Relaxed structures: Im-3m Na(110) on Im-3m Ta(110)

8 cells of Na(110) on 13 of Ta(110), with [1-11] along [3-3-1]; the film is strained by +2.1% and −1.4% in the plane and +0.1% along its normal. The learned potential PET-MAD placed the film on the substrate, for up to three pairs of terminations. DFT then relaxed up to 6 Å on each side of the interface, with the rest of the substrate held and the rest of the film rigid, and the same atoms of each slab alone.

The interface (Na32Ta65), relaxed in r2SCAN+rVV10:
97
Lattice="-6.6563 2.6896 0 -3.8036 -13.4478 0 0 0 34.56" pbc="T T F"
Ta -7.607 -10.761 6.809
Ta -4.754 -10.761 6.809
Ta -8.557 -8.071 6.809
Ta -5.705 -8.071 6.809
Ta -2.852 -8.071 6.809
Ta -6.656 -5.382 6.809
Ta -3.803 -5.382 6.809
Ta -7.607 -2.692 6.809
Ta -4.754 -2.692 6.809
Ta -1.901 -2.692 6.809
Ta -5.705 -0.003 6.809
Ta -2.852 -0.003 6.809
Ta -6.656 2.687 6.809
Ta -5.705 -12.104 9.014
Ta -9.509 -9.414 9.014
Ta -6.656 -9.414 9.014
Ta -3.803 -9.414 9.014
Ta -7.607 -6.725 9.014
Ta -4.754 -6.725 9.014
Ta -1.901 -6.725 9.014
Ta -5.705 -4.035 9.014
Ta -2.852 -4.035 9.014
Ta -6.656 -1.346 9.014
Ta -3.803 -1.346 9.014
Ta -0.951 -1.346 9.014
Ta -4.754 1.344 9.014
Ta -7.607 -10.758 11.379
Ta -4.755 -10.758 11.379
Ta -8.558 -8.069 11.379
Ta -5.705 -8.069 11.379
Ta -2.853 -8.069 11.379
Ta -6.656 -5.379 11.379
Ta -3.804 -5.379 11.379
Ta -7.607 -2.69 11.379
Ta -4.755 -2.69 11.379
Ta -1.902 -2.69 11.379
Ta -5.705 0 11.379
Ta -2.853 0 11.379
Ta 0 0 11.379
Ta -5.705 -12.101 13.688
Ta -9.509 -9.411 13.679
Ta -6.658 -9.417 13.683
Ta -3.805 -9.415 13.686
Ta -7.61 -6.728 13.677
Ta -4.754 -6.72 13.675
Ta -1.902 -6.722 13.683
Ta -5.706 -4.03 13.685
Ta -2.853 -4.034 13.678
Ta -6.657 -1.346 13.69
Ta -3.806 -1.347 13.683
Ta -0.953 -1.346 13.677
Ta -4.754 1.348 13.681
Ta -3.83 -13.435 15.909
Ta -8.554 -8.078 15.939
Ta -5.676 -8.066 15.91
Ta -2.849 -8.062 15.943
Ta -6.686 -5.397 15.917
Ta -3.817 -5.36 15.925
Ta -1.883 -2.71 15.92
Ta -5.681 0.024 15.936
Ta -2.866 -0.019 15.939
Ta -7.603 -10.76 15.953
Ta -4.756 -10.75 15.962
Ta -7.605 -2.707 15.962
Ta -4.766 -2.677 15.959
Na -6.143 -12.094 18.855
Na -9.501 -10.877 18.899
Na -3.193 -9.717 18.861
Na -6.567 -8.422 18.895
Na -2.662 -6.171 18.87
Na -5.907 -4.66 18.876
Na -3.042 -2.172 18.877
Na -6.451 -1.041 18.858
Na -4.601 -7.24 21.921
Na -7.92 -5.887 21.907
Na -1.051 -1.179 21.927
Na -4.381 0.166 21.892
Na -4.721 -10.927 21.988
Na -8.056 -9.589 22.006
Na -4.48 -3.525 21.999
Na -7.824 -2.202 21.997
Na -6.445 -12.114 24.909
Na -9.773 -10.769 24.909
Na -2.998 -9.761 24.909
Na -6.326 -8.416 24.909
Na -2.879 -6.063 24.909
Na -6.207 -4.718 24.909
Na -2.76 -2.365 24.909
Na -6.089 -1.02 24.909
Na -4.722 -10.934 27.869
Na -8.05 -9.589 27.869
Na -4.603 -7.235 27.869
Na -7.931 -5.891 27.869
Na -4.484 -3.537 27.869
Na -7.812 -2.192 27.869
Na -1.037 -1.184 27.869
Na -4.365 0.161 27.869

The strained slab of Im-3m Na(110) alone (Na32), relaxed in r2SCAN+rVV10:
32
Lattice="-6.6563 2.6896 0 -3.8036 -13.4478 0 0 0 22.4" pbc="T T F"
Na -9.794 -10.754 6.788
Na -2.999 -9.753 6.808
Na -6.321 -8.386 6.806
Na -6.242 -4.679 6.805
Na -2.785 -2.339 6.818
Na -6.47 -12.095 6.855
Na -2.919 -6.042 6.858
Na -6.12 -0.994 6.882
Na -4.716 -10.933 9.72
Na -8.046 -9.601 9.697
Na -4.574 -7.256 9.72
Na -7.903 -5.916 9.706
Na -4.497 -3.539 9.72
Na -1.034 -1.192 9.694
Na -7.826 -2.197 9.777
Na -4.356 0.158 9.768
Na -6.447 -12.12 12.652
Na -9.776 -10.775 12.652
Na -3 -9.766 12.652
Na -6.329 -8.421 12.652
Na -2.882 -6.068 12.652
Na -6.21 -4.723 12.652
Na -2.763 -2.37 12.652
Na -6.091 -1.025 12.652
Na -4.724 -10.939 15.612
Na -8.052 -9.594 15.612
Na -4.605 -7.241 15.612
Na -7.933 -5.896 15.612
Na -4.486 -3.542 15.612
Na -7.814 -2.198 15.612
Na -1.039 -1.189 15.612
Na -4.367 0.156 15.612
